Relaxed surfaces of CsCuTeS3 (P213)

Miller indices refer to the conventional cell with roughly a = 9.1 Å. A slab's termination, or an adsorbate's site, needn't be the most stable one. Unless it was free, the lattice is the bulk crystal's, which may come from another functional.

A (110) slab (8 Cs, 8 Cu, 24 S and 8 Te atoms), relaxed in r2SCAN+rVV10 with the first 18 atoms held:
48
Lattice="9.0109 0 0 0 12.7433 0 0 0 28.2862" pbc="T T F"
S 4.987 2.011 11.701
Cu 4.198 0 12.116
S 6.528 7.293 12.31
Cs 8.262 1.059 12.55
Cu 4.813 5.937 12.55
Te 1.57 10.524 12.55
S 2.483 12.503 13.472
Cs 0.749 6.372 13.61
S 8.529 10.407 13.725
S 4.024 5.522 14.562
Cs 5.255 9.558 14.677
S 6.988 3.426 14.814
Cs 3.756 2.126 15.736
Te 6.075 5.405 15.736
Cu 0.307 9.992 15.736
S 2.023 8.636 15.976
Cu 8.704 3.186 16.171
S 0.482 1.174 16.585
S 4.533 12.295 8.046
Cs 5.164 2.952 8.356
S 7.029 9.691 8.519
Cs 3.542 9.062 9.209
Te 6.329 11.788 9.387
S 1.973 2.258 9.715
Cu 8.771 9.429 9.861
Cu 0.32 3.532 10.004
Te 7.339 6.66 10.188
S 0.559 7.393 10.243
S 0.855 11.272 10.436
S 7.517 4.296 10.7
S 3.703 5.352 10.722
S 5.344 11.005 11.446
Te 2.995 3.284 11.624
Te 7.501 12.645 16.662
S 0.838 4.924 16.84
S 8.209 10.577 17.564
S 3.011 11.634 17.586
S 5.36 4.657 17.85
S 5.065 8.536 18.043
Te 2.834 9.269 18.098
Cu 4.825 12.397 18.283
Cu 4.266 6.5 18.425
S 6.478 0.927 18.571
Te 1.824 4.141 18.899
Cs 8.047 6.867 19.078
S 2.524 6.238 19.768
Cs 0.658 0.233 19.93
S 0.028 3.634 20.24

A (111) slab (8 Cs, 8 Cu, 24 S and 8 Te atoms), relaxed in r2SCAN+rVV10 with the first 17 atoms held:
48
Lattice="12.7433 0 0 6.3717 11.0361 0 0 0 26.3924" pbc="T T F"
Cu 12.743 7.357 11.496
S 12.984 5.173 11.613
S 10.732 8.241 11.613
S 14.514 8.657 11.613
Te 0 0 11.911
Cu 9.558 1.338 12.206
Cu 2.751 2.09 12.206
Cu 6.806 7.608 12.206
S 2.096 0.146 13
S 11.569 1.742 13
S 5.45 9.148 13
S 7.786 1.881 13.392
S 4.108 3.352 13.392
S 7.221 5.803 13.392
Cs 10.617 4.906 14.197
Cs 15.929 6.741 14.197
Cs 11.684 10.424 14.197
S 14.651 5.738 8.309
S 10.388 6.515 8.309
S 13.192 9.819 8.309
Cs 11.818 3.354 8.998
Cs 16.673 8.558 8.998
Cs 9.739 10.161 8.998
S 9.232 0.846 10.083
S 2.488 2.618 10.083
S 7.395 7.572 10.083
Te 15.075 4.996 10.427
Te 9.532 6.519 10.427
Te 13.623 10.557 10.427
Cs 6.372 3.679 10.855
S 13.869 3.486 15.332
S 8.828 8.318 15.332
S 15.533 10.267 15.332
Te 8.531 1.546 15.625
Te 3.445 2.875 15.625
Te 7.139 6.615 15.625
Cs 0 0 15.898
S 6.539 1.456 16.84
Cu 6.372 3.679 16.757
S 4.364 4.645 16.84
S 8.213 4.935 16.84
Cu 13.171 4.316 17.124
Cu 9.896 8.508 17.124
Cu 15.163 9.248 17.124
Te 12.743 7.357 17.604
S 12.091 5.315 18.633
S 14.838 7.814 18.633
S 11.301 8.943 18.633

A (100) slab (8 Cs, 8 Cu, 24 S and 8 Te atoms), relaxed in r2SCAN+rVV10 with the first 24 atoms held:
48
Lattice="9.0109 0 0 0 9.0109 0 0 0 33.9484" pbc="T T F"
S 4.024 0.822 12.695
S 4.987 5.327 13.155
Te 6.075 1.57 13.608
Cs 8.262 5.255 14.429
S 6.988 8.529 14.356
S 0.822 2.023 14.696
Cu 4.198 4.198 14.871
Cu 8.704 0.307 15.485
S 5.327 2.483 15.66
Cs 3.756 8.262 15.927
S 2.483 4.987 16
Te 1.57 2.936 16.747
S 0.482 8.189 17.201
S 8.529 3.684 17.66
Te 7.441 7.441 18.114
S 6.528 0.482 18.862
Cs 5.255 3.756 18.934
S 3.684 6.988 19.202
Cu 0.307 4.813 19.376
Cu 4.813 8.704 19.991
S 8.189 6.528 20.165
Cs 0.749 0.749 20.432
S 2.023 4.024 20.505
Te 2.936 6.075 21.253
S 0.771 7.794 7.487
Te 7.901 6.785 8.201
S 8.338 4.424 8.486
Cs 5.238 3.564 10.133
S 3.808 6.953 10.076
Cu 0.606 4.61 10.161
Cs 1.28 0.775 10.442
S 6.947 0.151 10.473
S 7.809 7.282 10.632
Cu 4.881 8.594 11.097
S 1.855 4.218 11.814
Te 3.041 6.291 12.194
S 3.992 0.719 21.749
S 4.996 5.345 22.146
Te 6.011 1.567 22.668
Cs 8.324 4.922 23.322
S 6.968 8.519 23.486
Cu 4.225 4.269 23.905
Cu 8.619 0.71 24.02
S 1.363 1.837 24.036
S 5.388 2.567 24.708
S 2.453 5.109 24.93
Cs 3.694 8.378 25.02
Te 1.41 3.246 26.017

A (201) slab (12 Cs, 12 Cu, 36 S and 12 Te atoms), relaxed in r2SCAN+rVV10 with the first 26 atoms held:
72
Lattice="9.0109 0 0 0 20.149 0 0 0 29.1257" pbc="T T F"
S 2.483 2.078 12.491
S 6.988 5.981 12.605
Te 6.075 8.15 12.853
S 8.189 13.683 12.876
S 6.528 16.918 13.036
S 8.529 0.17 13.393
Te 2.936 12.791 13.646
Cu 4.813 15.707 13.693
Cs 3.756 5.04 13.89
Cu 8.704 6.182 13.968
S 0.822 8.07 14.029
S 4.987 11.714 14.128
Cs 0.749 16.454 14.56
Cs 5.255 19.814 14.565
S 0.482 4.405 14.997
S 5.327 8.05 15.097
Cu 4.198 9.937 15.158
Cs 8.262 11.079 15.235
Cu 0.307 0.412 15.433
Te 7.441 3.328 15.479
S 4.024 15.949 15.732
S 2.023 19.351 16.09
S 3.684 2.436 16.25
Te 1.57 7.969 16.272
S 2.483 10.138 16.521
S 6.988 14.041 16.635
S 3.761 7.213 8.326
S 6.976 18.241 8.735
Te 6.024 0.251 8.811
Te 3.023 5.112 9.109
S 6.891 9.438 9.484
Cu 5.096 8.229 9.722
Cs 4.073 11.78 9.807
Cu 8.782 18.27 9.999
S 1.002 20.116 9.981
S 4.854 4.014 10.112
Cs 3.841 17.477 10.203
Cs 0.777 8.194 10.682
S 7.057 11.044 10.834
S 0.512 16.471 10.99
S 5.352 0.384 11.101
Cu 4.14 2.206 11.052
Cs 8.125 2.882 11.212
Te 7.457 15.39 11.448
S 4.059 7.959 11.68
Cu 8.859 11.869 11.707
S 3.718 14.494 12.174
S 1.827 11.164 12.259
Te 1.596 20.043 12.257
S 6.332 4.955 16.867
Te 6.101 16.225 16.868
S 8.223 1.625 16.952
Cu 4.354 4.25 17.419
S 8.565 8.16 17.446
Te 2.952 0.729 17.677
Cs 3.62 13.237 17.914
S 0.846 15.735 18.025
Cu 8.645 13.914 18.073
S 5.018 19.797 18.136
S 2.551 5.075 18.292
Cs 5.283 7.925 18.444
Cs 8.347 18.791 18.922
S 0.348 12.105 19.013
S 5.507 16.153 19.145
Cu 4.277 17.999 19.127
Cs 8.579 4.339 19.318
Cu 0.591 7.89 19.404
S 2.386 6.681 19.641
Te 7.528 11.008 20.017
Te 1.519 15.868 20.315
S 2.471 18.027 20.391
S 8.266 8.906 20.8

A (211) slab (12 Cs, 12 Cu, 36 S and 12 Te atoms), relaxed in r2SCAN+rVV10 with the first 27 atoms held:
72
Lattice="12.7433 0 0 0 15.6073 0 0 0 27.2069" pbc="T T F"
S 1.771 14.37 11.66
S 8.708 3.965 11.902
Cu 6.806 13.184 11.869
S 7.221 11.086 12.386
Te 6.372 0.906 12.733
Cs 0 4.77 12.841
Cs 10.617 9.972 12.846
Te 8.591 6.109 12.899
S 5.45 14.37 13.131
Cu 3.186 2.069 13.457
Te 3.186 7.686 13.457
Cs 3.186 11.702 13.457
S 1.09 8.775 13.603
Cu 9.123 2.779 13.708
S 8.468 0.681 13.809
S 6.612 5.883 14.177
S 5.197 2.186 14.341
Te 7.338 11.311 14.739
Cs 11.684 15.175 14.685
S 1.415 2.186 14.757
Cu 6.372 7.981 14.795
S 9.317 12.591 14.952
S 10.479 3.573 15.248
S 4.36 8.775 15.199
S 8.143 9.168 15.338
Cu 0.435 7.981 15.547
S 2.336 14.37 15.581
S 3.021 9.455 8.186
Te 0.149 6.293 8.628
S 0.392 0.828 8.982
Cu 12.419 2.824 9.096
Te 2.409 11.548 9.117
S 11.358 4.618 9.408
S 11.679 8.194 9.36
Cs 6.375 10.147 9.371
Cs 4.371 15.021 9.604
Te 9.751 12.696 9.671
S 7.553 13.704 9.83
Cu 2.872 8.103 9.917
Cu 9.845 7.471 10.114
S 1.919 6.148 10.187
Cs 9.618 0.896 10.305
S 0.708 11.005 10.671
S 7.906 7.342 10.948
Cs 5.156 4.965 11.198
Cu 0.088 13.016 11.233
Te 0.952 0.952 11.315
S 2.943 2.228 11.257
S 4.215 8.689 11.579
S 10.752 13.568 11.668
S 1.08 5.94 16.007
Te 2.112 0.861 16.646
Cs 4.386 4.771 16.578
Cs 6.689 0.126 16.811
S 5.168 12.84 16.791
S 11.833 9.102 16.873
Te 12.264 11.447 16.858
Cs 9.593 6.492 17.126
Cu 2.994 12.883 17.148
Cu 8.824 12.369 17.172
Te 9.614 2.582 17.272
S 7.516 3.523 17.499
S 0.106 0.504 17.806
S 6.783 12.321 18.032
S 1.575 11.506 18.068
Cu 12.711 2.614 18.422
Te 1.169 5.857 18.439
S 10.659 12.276 18.389
Cs 4.499 9.855 18.609
S 1.901 3.624 18.744
S 10.877 3.721 18.892
S 3.12 6.912 19.006

A (211) slab (12 Cs, 12 Cu, 36 S and 12 Te atoms), relaxed in r2SCAN+rVV10 with the first 27 atoms held:
72
Lattice="12.7433 0 0 0 15.6073 0 0 0 27.2069" pbc="T T F"
S 1.771 14.37 11.66
S 8.708 3.965 11.902
Cu 6.806 13.184 11.869
S 7.221 11.086 12.386
Te 6.372 0.906 12.733
Cs 0 4.77 12.841
Cs 10.617 9.972 12.846
Te 8.591 6.109 12.899
S 5.45 14.37 13.131
Cu 3.186 2.069 13.457
Te 3.186 7.686 13.457
Cs 3.186 11.702 13.457
S 1.09 8.775 13.603
Cu 9.123 2.779 13.708
S 8.468 0.681 13.809
S 6.612 5.883 14.177
S 5.197 2.186 14.341
Te 7.338 11.311 14.739
Cs 11.684 15.175 14.685
S 1.415 2.186 14.757
Cu 6.372 7.981 14.795
S 9.317 12.591 14.952
S 10.479 3.573 15.248
S 4.36 8.775 15.199
S 8.143 9.168 15.338
Cu 0.435 7.981 15.547
S 2.336 14.37 15.581
S 3.017 9.452 8.185
Te 0.147 6.294 8.631
S 0.395 0.827 8.977
Cu 12.421 2.823 9.092
Te 2.421 11.549 9.123
S 11.359 4.616 9.407
S 11.678 8.195 9.364
Cs 6.37 10.151 9.371
Cs 4.368 15.021 9.602
Te 9.746 12.697 9.664
S 7.548 13.703 9.828
Cu 2.87 8.102 9.918
Cu 9.843 7.473 10.115
S 1.918 6.146 10.189
Cs 9.614 0.897 10.296
S 0.713 11.008 10.671
S 7.904 7.343 10.95
Cs 5.155 4.969 11.196
Cu 0.086 13.02 11.227
Te 0.949 0.95 11.31
S 2.939 2.23 11.259
S 4.213 8.689 11.579
S 10.751 13.576 11.657
S 1.067 5.931 16.001
Te 2.114 0.863 16.643
Cs 4.373 4.763 16.569
Cs 6.664 0.074 16.787
S 5.126 12.782 16.805
S 11.874 9.073 16.93
Te 12.237 11.434 16.921
Cs 9.574 6.491 17.131
Cu 8.801 12.32 17.161
Cu 2.945 12.901 17.168
Te 9.597 2.565 17.255
S 7.497 3.497 17.48
S 0.112 0.492 17.812
S 6.762 12.301 18.039
S 1.534 11.559 18.156
Cu 12.681 2.596 18.431
Te 1.149 5.847 18.43
S 10.592 12.185 18.445
Cs 4.448 9.854 18.642
S 1.871 3.609 18.739
S 10.846 3.698 18.895
S 3.105 6.886 19.006
